Relaxed crystal structures

Zr3SiO8 (I-42m), relaxed in r2SCAN:
{"group": "I-42m", "cell": {"a": 4.966, "c": 10.455}, "sites": [["Zr", "2a", 0, 0, 0], ["Zr", "4d", 0, 0.5, 0.25], ["Si", "2b", 0, 0, 0.5], ["O", "8i", 0.1893, 0.1893, 0.1613], ["O", "8i", 0.201, 0.201, 0.4161]]}
